Relaxed surfaces of KZrS2 (R-3m)

Miller indices refer to the conventional cell with roughly a = 3.7 Å, c = 22.2 Å. A slab's termination, or an adsorbate's site, needn't be the most stable one. Unless it was free, the lattice is the bulk crystal's, which may come from another functional.

A (10-14) slab (6 K, 12 S and 6 Zr atoms), relaxed in r2SCAN+rVV10:
24
Lattice="3.7259 0 0 0 8.5404 0 0 0 29.8456" pbc="T T F"
K 1.863 3.612 7.649
S 0 6.194 7.711
S 0 1.12 8.018
Zr 1.863 7.895 8.313
Zr 0 1.052 10.725
K 0 5.263 10.726
S 1.863 7.721 10.74
S 1.863 2.883 10.8
S 0 0.781 13.343
Zr 1.863 2.577 13.358
K 1.863 6.841 13.591
S 0 4.4 13.752
S 1.863 2.515 16.094
K 0 0.074 16.255
Zr 0 4.338 16.488
S 1.863 6.134 16.502
S 0 4.031 19.045
K 1.863 1.652 19.119
Zr 1.863 5.863 19.12
S 0 7.735 19.105
Zr 0 7.561 21.533
S 1.863 5.795 21.827
S 1.863 0.721 22.134
K 0 3.303 22.197

A (0001) slab (4 K, 8 S and 4 Zr atoms), relaxed in r2SCAN+rVV10:
16
Lattice="3.7259 0 0 0 6.4534 0 0 0 30.3153" pbc="T T F"
K 0 6.437 7.929
S 0 2.172 9.969
S 1.863 5.359 9.978
Zr 1.863 1.096 11.447
Zr 0 4.288 11.463
S 0 0.005 12.95
S 1.863 3.223 12.973
K 0 2.144 15.163
K 1.863 5.385 15.153
S 0 4.306 17.342
S 1.863 1.07 17.365
Zr 1.863 3.241 18.852
Zr 0 6.433 18.868
S 0 2.17 20.337
S 1.863 5.357 20.347
K 1.863 1.092 22.386

A (10-17) slab (14 K, 28 S and 14 Zr atoms), relaxed in r2SCAN+rVV10:
56
Lattice="7.4517 0 0 -1.8629 10.5411 0 0 0 31.3684" pbc="T T F"
K 5.587 10.092 7.625
S 0.023 8.056 8.553
S 3.703 8.054 8.557
S -0.001 4.649 9.152
S 3.727 4.667 9.154
Zr 1.86 6.465 9.306
Zr 5.592 6.457 9.296
K 1.898 2.308 9.936
K 5.554 2.307 9.938
S 0 0.029 10.668
S 3.726 0.001 10.702
Zr 0.002 8.794 11.165
Zr 3.724 8.795 11.164
S 1.863 6.966 11.68
S 5.589 6.967 11.665
K 0 4.576 12.332
K 3.726 4.583 12.335
S 1.863 2.275 13.104
S 5.589 2.275 13.105
Zr 0.001 0.373 13.225
Zr 3.725 0.385 13.25
S 0.001 9.201 13.737
S 3.725 9.201 13.735
K 1.861 6.902 14.648
K 5.59 6.899 14.643
S 3.726 4.599 15.442
S 0 4.601 15.451
Zr 1.862 2.796 15.684
Zr 5.59 2.796 15.684
S 0 0.991 15.917
S 3.726 0.992 15.927
K -0.002 9.233 16.725
K 3.728 9.231 16.72
S 1.864 6.931 17.633
S 5.588 6.932 17.631
Zr -0.001 5.219 18.144
Zr 3.727 5.206 18.118
S 1.863 3.317 18.264
S 5.589 3.316 18.264
K 0 1.016 19.036
K 3.726 1.009 19.033
S -0.001 9.165 19.704
S 3.726 9.167 19.689
Zr 1.864 7.338 20.205
Zr 5.587 7.338 20.203
S 0 5.563 20.7
S 3.726 5.59 20.666
K 1.898 3.284 21.431
K 5.554 3.283 21.432
Zr -0.003 9.676 22.072
Zr 3.729 9.668 22.063
S 0.001 0.943 22.216
S 3.724 0.925 22.214
S 1.885 8.078 22.811
S 5.566 8.077 22.816
K 0.002 6.041 23.744

A (12-38) slab (10 K, 20 S and 10 Zr atoms), relaxed in r2SCAN+rVV10:
40
Lattice="8.5404 0 0 -3.2509 9.3062 0 0 0 27.5563" pbc="T T F"
K 4.385 3.743 7.933
S -1.588 5.472 7.898
S 4.689 8.313 8.918
S 1.676 2.946 9.058
Zr -0.563 3.756 9.286
K 2.149 6.59 9.58
S 6.286 2.13 10.005
Zr 6.102 6.653 10.11
K 3.613 0.783 10.609
S -0.393 5.275 11.144
Zr 7.785 0.218 11.153
S 4.463 5.188 11.157
S -1.922 8.312 11.9
K 2.062 3.716 12.111
Zr 6.284 3.685 12.331
S 2.673 8.381 12.25
S -0.371 2.053 13.014
Zr 4.667 6.936 13.194
S 4.451 2.221 13.288
K 0.385 6.93 13.371
K 2.067 0.639 14.185
S 6.542 5.348 14.268
Zr 6.325 0.633 14.362
S 2.823 5.516 14.542
Zr 4.708 3.884 15.226
S 5.069 8.495 15.306
K 0.389 3.853 15.445
S 1.123 8.563 15.656
S 2.845 2.294 16.412
S 6.529 2.381 16.4
Zr 3.207 7.351 16.403
K -1.161 6.786 16.947
Zr 4.89 0.917 17.446
S 4.707 5.439 17.551
K 0.303 0.98 17.976
Zr 3.015 3.813 18.271
S 0.776 4.623 18.499
S 3.052 8.563 18.638
K 6.608 3.826 19.624
S 4.04 2.097 19.658

A (13-44) slab (12 K, 24 S and 12 Zr atoms), relaxed in r2SCAN+rVV10:
48
Lattice="8.5404 0 0 -2.0386 11.7556 0 0 0 26.9342" pbc="T T F"
S 2.123 8.3 7.859
K 6.45 10.997 8.291
S 0.3 5.157 8.569
S 4.153 1.049 9.226
Zr 2.146 10.327 9.235
K 4.773 7.335 9.253
S 7.74 1.847 9.516
K 3.009 3.908 9.688
Zr 0.72 7.266 9.824
S 0.068 9.712 10.406
S 4.269 10.158 10.494
Zr 7.75 4.152 10.62
K 1.643 0.889 11.142
Zr 5.993 0.992 11.141
S 7.212 6.612 11.249
S 2.517 6.833 11.413
S 5.641 3.415 11.905
Zr 2.241 9.383 12.147
S 0.977 3.668 12.232
K 6.428 9.333 12.366
S 4.142 0.148 12.841
S 7.692 0.491 13.014
Zr 0.568 6.085 13.1
K 4.799 6.117 13.087
K 3.328 2.968 13.848
Zr 7.559 3.001 13.834
S 0.435 8.594 13.92
S 3.986 8.937 14.093
K -0.339 11.508 14.568
S 7.15 5.417 14.702
Zr 3.847 11.458 14.787
S 2.487 5.671 15.029
S 5.61 2.252 15.522
S 0.915 2.473 15.685
Zr 2.135 8.093 15.793
K 6.484 8.196 15.792
Zr 0.378 4.933 16.314
S 1.819 10.683 16.44
S 6.021 11.129 16.528
Zr 7.408 1.819 17.11
K 5.119 5.177 17.247
S 0.387 7.238 17.418
K 3.354 1.75 17.681
S 3.975 8.036 17.708
Zr 3.943 10.513 17.699
S 7.828 3.928 18.366
K -0.361 9.844 18.643
S 6.004 0.785 19.075
